Relaxed structures from a DFT study of one Sb atom on free-standing pristine monolayer 1H-TaS2

They can include metastable forms and reference structures, such as a clean host or a free molecule. Learned potentials proposed many of the starting structures, and made any amorphous part.

A slab (S32SbTa16), relaxed in rev-vdW-DF2:
49
Lattice="13.3021 0 0 -6.6511 11.52 0 0 0 17" pbc="T T F"
S 4.986 0.955 6.185
S 8.294 0.969 6.192
S 11.637 0.96 6.182
S 0.002 3.833 6.181
S 3.323 3.842 6.203
S 6.649 3.841 6.159
S 9.958 3.852 6.191
S -1.677 6.724 6.209
S 1.669 6.716 6.203
S 4.985 6.721 6.204
S 8.317 6.725 6.186
S -0.011 9.61 6.209
S 3.333 9.601 6.182
S 1.659 0.943 6.282
S -3.35 9.614 6.259
S 6.664 9.611 6.282
Ta -1.662 4.759 7.746
Ta 1.698 10.58 7.747
Ta -0.065 1.93 7.765
Ta 3.389 1.919 7.769
Ta 9.972 1.923 7.751
Ta 6.644 1.957 7.755
Ta 1.648 4.775 7.76
Ta 5.032 4.775 7.75
Ta 8.279 4.788 7.755
Ta 6.684 7.626 7.77
Ta -3.358 7.656 7.773
Ta 0.003 7.678 7.758
Ta 3.34 7.704 7.761
Ta -4.979 10.554 7.836
Ta -1.658 10.6 7.773
Ta 4.948 10.61 7.766
S 8.3 0.975 9.311
S 11.608 0.978 9.347
S 6.653 3.839 9.348
S 9.957 3.845 9.311
S -0.015 3.853 9.336
S 3.336 3.862 9.318
S -1.662 6.696 9.31
S 1.668 6.716 9.317
S 4.974 6.7 9.318
S 0.021 9.61 9.31
S 3.307 9.606 9.336
S 5.021 0.977 9.353
S 1.661 1.105 9.36
S 8.316 6.683 9.353
S -3.195 9.525 9.379
S 6.525 9.529 9.361
Sb -5.004 10.571 10.841

A slab (S32SbTa16), relaxed in rev-vdW-DF2:
49
Lattice="13.3021 0 0 -6.6511 11.52 0 0 0 17" pbc="T T F"
S 8.27 0.949 6.211
S 11.613 0.94 6.181
S -0.033 3.822 6.182
S 6.613 3.816 6.184
S 9.923 3.83 6.19
S -1.713 6.71 6.195
S 1.633 6.692 6.181
S 4.951 6.702 6.206
S 8.277 6.699 6.16
S -3.356 9.586 6.183
S -0.048 9.586 6.207
S 3.3 9.578 6.203
S 6.614 9.583 6.2
S 1.642 0.952 6.283
S 4.931 0.953 6.259
S 3.287 3.803 6.278
Ta 9.981 1.921 7.747
Ta -0.029 7.625 7.746
Ta 6.661 7.642 7.75
Ta 3.303 1.898 7.835
Ta 6.622 1.943 7.771
Ta -0.077 1.952 7.766
Ta -1.701 4.777 7.751
Ta 1.569 4.789 7.766
Ta 5.013 4.777 7.77
Ta 8.272 4.813 7.755
Ta 3.275 7.639 7.761
Ta -3.396 7.651 7.754
Ta -4.992 10.482 7.768
Ta -1.729 10.513 7.771
Ta 1.632 10.534 7.758
Ta 4.97 10.564 7.761
S 8.301 0.95 9.307
S 11.587 0.946 9.337
S -0.063 3.839 9.348
S 9.928 3.835 9.312
S -1.715 6.704 9.306
S 1.614 6.712 9.337
S 4.966 6.723 9.315
S 8.282 6.698 9.345
S -0.034 9.558 9.311
S 3.299 9.578 9.319
S 6.604 9.56 9.32
S 1.504 0.87 9.357
S 5.085 0.864 9.377
S 6.649 3.837 9.353
S 3.29 3.967 9.362
S -3.357 9.544 9.352
Sb 3.278 1.905 10.84

A slab (S32SbTa16), relaxed in rev-vdW-DF2:
49
Lattice="13.3021 0 0 -6.6511 11.52 0 0 0 17" pbc="T T F"
S 1.652 0.969 6.209
S 4.996 0.96 6.182
S -0.003 3.835 6.184
S 3.308 3.849 6.192
S 6.651 3.84 6.183
S -1.666 6.721 6.203
S 1.661 6.721 6.16
S 4.972 6.731 6.192
S 8.317 6.713 6.182
S -3.319 9.596 6.204
S -0.003 9.602 6.203
S 3.328 9.606 6.184
S 6.638 9.604 6.209
S 8.327 0.972 6.28
S 11.616 0.974 6.259
S 9.973 3.823 6.28
Ta 3.36 1.938 7.747
Ta 6.653 7.641 7.747
Ta 9.986 1.915 7.835
Ta 0.007 1.961 7.771
Ta 6.611 1.97 7.766
Ta -1.6 4.8 7.769
Ta 1.655 4.835 7.755
Ta 4.985 4.802 7.751
Ta 8.251 4.81 7.766
Ta -3.339 7.656 7.762
Ta 0.042 7.656 7.75
Ta 3.292 7.67 7.755
Ta 1.694 10.506 7.769
Ta 4.956 10.534 7.771
Ta -4.985 10.558 7.759
Ta -1.649 10.584 7.762
S 1.683 0.97 9.311
S 4.97 0.966 9.337
S 3.312 3.854 9.31
S 6.621 3.857 9.347
S -1.651 6.742 9.318
S 1.666 6.718 9.346
S 4.969 6.725 9.31
S 8.299 6.732 9.337
S -3.319 9.596 9.318
S -0.013 9.579 9.318
S 6.652 9.577 9.311
S 8.187 0.889 9.36
S 11.771 0.884 9.378
S 0.032 3.856 9.352
S 9.975 3.985 9.36
S 3.328 9.564 9.352
Sb 9.964 1.928 10.84

A slab (S32SbTa16), relaxed in rev-vdW-DF2:
49
Lattice="13.3021 0 0 -6.6511 11.52 0 0 0 17" pbc="T T F"
S 1.639 0.999 6.318
S 4.976 1.012 6.321
S 8.326 1.014 6.325
S 0.003 3.887 6.289
S 3.329 3.868 6.265
S 6.632 3.876 6.28
S 9.966 3.879 6.29
S -1.662 6.768 6.332
S 1.673 6.769 6.326
S 4.987 6.754 6.307
S 8.292 6.772 6.327
S -3.355 9.652 6.357
S 0.019 9.654 6.351
S 11.645 0.934 6.486
S 3.395 9.679 6.479
S 6.574 9.681 6.477
Ta 0.029 2.002 7.864
Ta 3.306 1.998 7.876
Ta 6.642 1.986 7.874
Ta 9.965 1.987 7.86
Ta -1.662 4.794 7.858
Ta 1.707 4.798 7.857
Ta 4.97 4.793 7.86
Ta 8.289 4.798 7.852
Ta -3.338 7.715 7.891
Ta 0.02 7.728 7.889
Ta 3.365 7.66 7.917
Ta 6.604 7.675 7.915
Ta -1.66 10.631 7.89
Ta -5.015 10.659 7.945
Ta 1.69 10.662 7.942
Ta 4.984 10.62 8.167
S 4.976 1.02 9.439
S 0.02 3.949 9.442
S 6.639 3.883 9.443
S 9.954 3.944 9.443
S -1.661 6.746 9.427
S 1.646 6.712 9.438
S 8.322 6.712 9.434
S 1.65 1.027 9.488
S 8.31 1.03 9.477
S 3.328 3.878 9.462
S 4.988 6.682 9.481
S 3.113 9.485 9.511
S 6.856 9.487 9.515
S -3.299 9.636 9.456
S -0.034 9.637 9.458
Sb 11.62 1.604 10.297
S 4.988 10.785 10.735

A slab (S32SbTa16), relaxed in rev-vdW-DF2:
49
Lattice="13.3021 0 0 -6.6511 11.52 0 0 0 17" pbc="T T F"
S -0.049 4.415 6.154
S 11.39 0.626 6.295
S 3.289 4.035 6.325
S 5.166 0.812 6.377
S 9.832 3.912 6.487
S 1.65 6.9 6.527
S 8.298 0.95 6.552
S 6.585 3.883 6.615
S -1.757 6.909 6.603
S -0.023 9.61 6.602
S 4.992 6.757 6.669
S 8.229 6.771 6.682
S 3.313 9.586 6.653
S -3.44 9.625 6.85
S 6.725 9.622 6.869
S 1.784 0.769 7.28
Sb -0.64 2.397 7.294
Ta 3.659 2.107 7.617
Ta 9.938 1.963 8.041
Ta -1.808 4.906 8.035
Ta 1.645 5.006 8.013
Ta 6.668 1.941 8.11
Ta 4.866 4.812 8.185
Ta 8.268 4.83 8.186
Ta -0.019 7.715 8.174
Ta 3.294 7.651 8.209
Ta -1.615 10.553 8.194
Ta 1.634 10.558 8.171
Ta -3.406 7.619 8.283
Ta 6.609 7.633 8.324
Ta 4.938 10.507 8.269
Ta -5.014 10.37 8.709
Ta 1.164 1.938 9.344
S 4.885 1.022 9.555
S 11.851 0.992 9.582
S 3.075 3.583 9.574
S 9.99 3.815 9.65
S -0.013 4.054 9.615
S 8.355 1.001 9.679
S 6.581 3.808 9.712
S -1.662 6.706 9.735
S 1.618 6.717 9.733
S 4.89 6.639 9.817
S -0.004 9.618 9.766
S 3.256 9.598 9.779
S 8.262 6.638 9.853
S -3.144 9.506 9.938
S 6.451 9.462 9.984
S 1.654 0.314 10.846

A slab (S32SbTa16), relaxed in rev-vdW-DF2:
49
Lattice="13.3021 0 0 -6.6511 11.52 0 0 0 17" pbc="T T F"
S 11.693 1.542 6.142
S 8.348 1.152 6.324
S 6.898 9.27 6.293
S -0.187 9.464 6.375
S 1.805 1.029 6.495
S 9.982 4.012 6.525
S 5.045 1.008 6.614
S 0.091 4.03 6.605
S -1.644 6.73 6.603
S -3.312 9.595 6.556
S 3.405 3.896 6.683
S 6.643 3.877 6.668
S 8.319 6.702 6.651
S 1.777 6.742 6.852
S 4.917 6.743 6.88
S 3.188 9.392 7.304
Sb 5.609 11.039 7.279
Ta 1.324 10.75 7.624
Ta 0.132 2.023 8.033
Ta 9.992 2.118 8.013
Ta -4.971 10.593 8.043
Ta -1.674 10.586 8.112
Ta 6.769 1.926 8.182
Ta 3.372 1.958 8.186
Ta -1.649 4.843 8.172
Ta 8.352 4.764 8.206
Ta -3.315 7.689 8.169
Ta -0.049 7.676 8.19
Ta 1.736 4.739 8.286
Ta 5.029 4.746 8.325
Ta 6.706 7.634 8.276
Ta 3.351 7.479 8.719
Ta 3.826 10.573 9.351
S 8.561 0.703 9.578
S 1.647 0.934 9.642
S 11.656 1.172 9.623
S 6.425 9.636 9.585
S 0.097 9.66 9.559
S 5.053 0.932 9.712
S -0.008 3.825 9.734
S 10.016 3.83 9.732
S -3.366 9.645 9.677
S 6.75 3.756 9.816
S -1.663 6.739 9.759
S 8.38 6.709 9.782
S 3.373 3.762 9.856
S 1.47 6.628 9.94
S 5.195 6.579 9.988
S 3.329 8.954 10.858

A slab (S32SbTa16), relaxed in rev-vdW-DF2:
49
Lattice="13.3021 0 0 -6.6511 11.52 0 0 0 17" pbc="T T F"
S 4.986 0.924 6.189
S 8.309 0.927 6.197
S 3.32 3.803 6.185
S 6.642 3.806 6.163
S 9.97 3.808 6.194
S -1.67 6.682 6.199
S 1.663 6.68 6.191
S 4.985 6.68 6.165
S 8.306 6.685 6.17
S -3.33 9.565 6.183
S -0.006 9.568 6.218
S 3.326 9.564 6.185
S 6.649 9.566 6.184
S 1.634 0.937 6.272
S 11.658 0.932 6.269
S -0.001 3.779 6.26
Ta 6.647 1.927 7.744
Ta 5.008 4.775 7.746
Ta 8.271 4.779 7.747
Ta -3.364 7.633 7.744
Ta 3.362 7.63 7.743
Ta 6.642 7.62 7.745
Ta -0.008 1.891 7.836
Ta 3.356 1.917 7.761
Ta 9.96 1.922 7.764
Ta -1.7 4.751 7.764
Ta 1.708 4.758 7.763
Ta 0.011 7.609 7.758
Ta -5 10.473 7.761
Ta -1.702 10.54 7.761
Ta 1.703 10.53 7.759
Ta 5.01 10.472 7.763
S 5.012 0.93 9.322
S 8.283 0.931 9.314
S 3.353 3.82 9.335
S 6.642 3.814 9.329
S 9.939 3.825 9.33
S -1.687 6.703 9.312
S 1.682 6.701 9.319
S 4.991 6.678 9.324
S 8.3 6.682 9.321
S -3.321 9.539 9.328
S 3.318 9.537 9.326
S 6.651 9.529 9.335
S -0.004 9.567 9.3
S 1.789 0.848 9.358
S 11.509 0.844 9.367
S 0.002 3.959 9.373
Sb 0.002 1.878 10.837
